Relaxed surfaces of Ba3TiO5 (Amm2)

Miller indices refer to the conventional cell with roughly a = 9.4 Å, b = 5.7 Å, c = 5.7 Å. A slab's termination, or an adsorbate's site, needn't be the most stable one. Unless it was free, the lattice is the bulk crystal's, which may come from another functional.

A (100) slab (6 Ba, 10 O and 2 Ti atoms), relaxed in r2SCAN with the first 7 atoms held:
18
Lattice="3.9996 0 0 -0.0041 3.9996 0 0 0 31.8787" pbc="T T F"
Ti 3.967 0.032 12.599
O 0.026 1.949 12.599
O 2.046 3.972 12.599
Ba 2.001 1.996 14.535
O 0.031 3.964 14.581
O 2.005 1.992 17.298
Ba 0.004 3.991 17.298
Ba 0.009 3.986 7.948
O 2.011 1.987 8.037
O 0.028 3.968 10.594
Ba 2.003 1.995 10.668
O 0.027 3.969 20.009
Ba 2.002 1.996 20.05
Ti 3.976 0.024 22.014
O 0.024 1.958 22.011
O 2.037 3.974 22.011
Ba 1.994 2.003 23.917
O 0.033 3.963 23.943
